Relaxed structures: P42/mnm SnO2(100) on Pm-3m Ca3PN(110)

2 cells of SnO2(100) on 1 of Ca3PN(110), with [010] along [001]; the film is strained by +3.6% and −1.1% in the plane and −1.3% along its normal. The learned potential PET-MAD placed the film on the substrate, for up to three pairs of terminations. DFT then relaxed up to 6 Å on each side of the interface, with the rest of the substrate held and the rest of the film rigid, and the same atoms of each slab alone.

The interface (21 Ca, 7 N, 32 O, 7 P and 16 Sn atoms), relaxed in r2SCAN+rVV10:
83
Lattice="4.6974 0 0 0 6.6432 0 0 0 56" pbc="T T F"
Ca 2.343 5.434 7.212
Ca 4.695 3.083 8.247
N 2.345 3.471 8.273
P 4.69 6.525 8.559
Ca 2.348 1.42 9.735
Ca 2.348 4.696 10.239
Ca 0 0.044 11.639
N 2.346 6.624 11.629
P 4.691 3.273 11.702
Ca 2.349 1.661 13.283
Ca 2.349 4.982 13.283
P 0 0 14.944
Ca 0 3.322 14.944
N 2.349 3.322 14.944
Ca 2.349 1.661 16.605
Ca 2.349 4.982 16.605
Ca 0 0 18.265
N 2.349 0 18.265
P 0 3.322 18.265
Ca 2.349 1.661 19.926
Ca 2.349 4.982 19.926
P 0 0 21.587
Ca 0 3.322 21.587
N 2.349 3.322 21.587
Ca 2.349 1.661 23.248
Ca 2.349 4.982 23.248
P 4.663 3.3 24.677
Ca 4.693 0.054 24.888
N 2.349 6.583 24.96
Ca 2.244 4.535 26.302
Ca 2.358 1.208 26.991
P 0.089 6.413 28.037
N 2.26 3.229 28.122
Ca 4.614 2.936 28.442
Ca 2.404 4.912 29.567
O 4.548 4.537 30.329
O 4.239 1.819 30.454
Sn 0.264 0.002 30.949
Sn 0.539 3.123 31.604
O 1.762 4.707 31.965
O 1.554 1.406 32.077
O 3.835 6.432 32.662
O 3.863 3.105 32.995
Sn 2.859 1.407 33.653
Sn 2.869 4.788 33.663
O 1.858 3.099 34.477
O 1.928 6.411 34.52
O 4.275 1.411 35.108
O 4.285 4.784 35.106
Sn 0.499 3.096 36.001
Sn 0.499 6.417 36.001
O 1.386 1.44 36.927
O 1.386 4.762 36.927
O 3.736 3.102 37.423
O 3.736 6.423 37.423
Sn 2.848 1.435 38.347
Sn 2.848 4.756 38.347
O 1.958 3.091 39.271
O 1.958 6.413 39.271
O 4.307 1.43 39.771
O 4.307 4.752 39.771
Sn 0.499 3.096 40.694
Sn 0.499 6.417 40.694
O 1.386 1.44 41.619
O 1.386 4.762 41.619
O 3.736 3.102 42.115
O 3.736 6.423 42.115
Sn 2.848 1.435 43.039
Sn 2.848 4.756 43.039
O 1.948 3.096 43.944
O 1.948 6.418 43.944
O 4.292 1.437 44.476
O 4.292 4.758 44.476
Sn 0.504 3.097 45.379
Sn 0.504 6.419 45.379
O 1.438 1.437 46.263
O 1.438 4.759 46.263
O 3.863 3.098 46.894
O 3.863 6.42 46.894
Sn 2.78 1.436 47.766
Sn 2.78 4.758 47.766
O 2.195 3.096 48.771
O 2.195 6.418 48.771

The strained slab of P42/mnm SnO2(100) alone (32 O and 16 Sn atoms), relaxed in r2SCAN+rVV10:
48
Lattice="4.6974 0 0 0 6.6432 0 0 0 32" pbc="T T F"
O 4.517 1.44 6.759
O 4.517 4.762 6.758
Sn 0.414 3.101 7.762
Sn 0.414 6.423 7.762
O 1.503 1.441 8.629
O 1.503 4.762 8.629
O 3.774 3.102 9.261
O 3.774 6.424 9.261
Sn 2.837 1.441 10.146
Sn 2.837 4.763 10.146
O 1.928 3.103 11.047
O 1.928 6.424 11.047
O 4.283 1.441 11.574
O 4.283 4.762 11.574
Sn 0.485 3.101 12.481
Sn 0.485 6.422 12.481
O 1.372 1.446 13.407
O 1.372 4.767 13.407
O 3.722 3.107 13.903
O 3.722 6.428 13.903
Sn 2.833 1.44 14.827
Sn 2.833 4.762 14.827
O 1.944 3.096 15.751
O 1.944 6.418 15.751
O 4.293 1.435 16.251
O 4.293 4.757 16.251
Sn 0.485 3.101 17.174
Sn 0.485 6.422 17.174
O 1.372 1.446 18.099
O 1.372 4.767 18.099
O 3.722 3.107 18.596
O 3.722 6.428 18.596
Sn 2.833 1.44 19.519
Sn 2.833 4.762 19.519
O 1.934 3.102 20.424
O 1.934 6.423 20.424
O 4.278 1.442 20.956
O 4.278 4.764 20.956
Sn 0.49 3.102 21.859
Sn 0.49 6.424 21.859
O 1.423 1.442 22.743
O 1.423 4.764 22.743
O 3.849 3.103 23.374
O 3.849 6.425 23.374
Sn 2.766 1.442 24.246
Sn 2.766 4.763 24.246
O 2.18 3.102 25.251
O 2.18 6.423 25.251
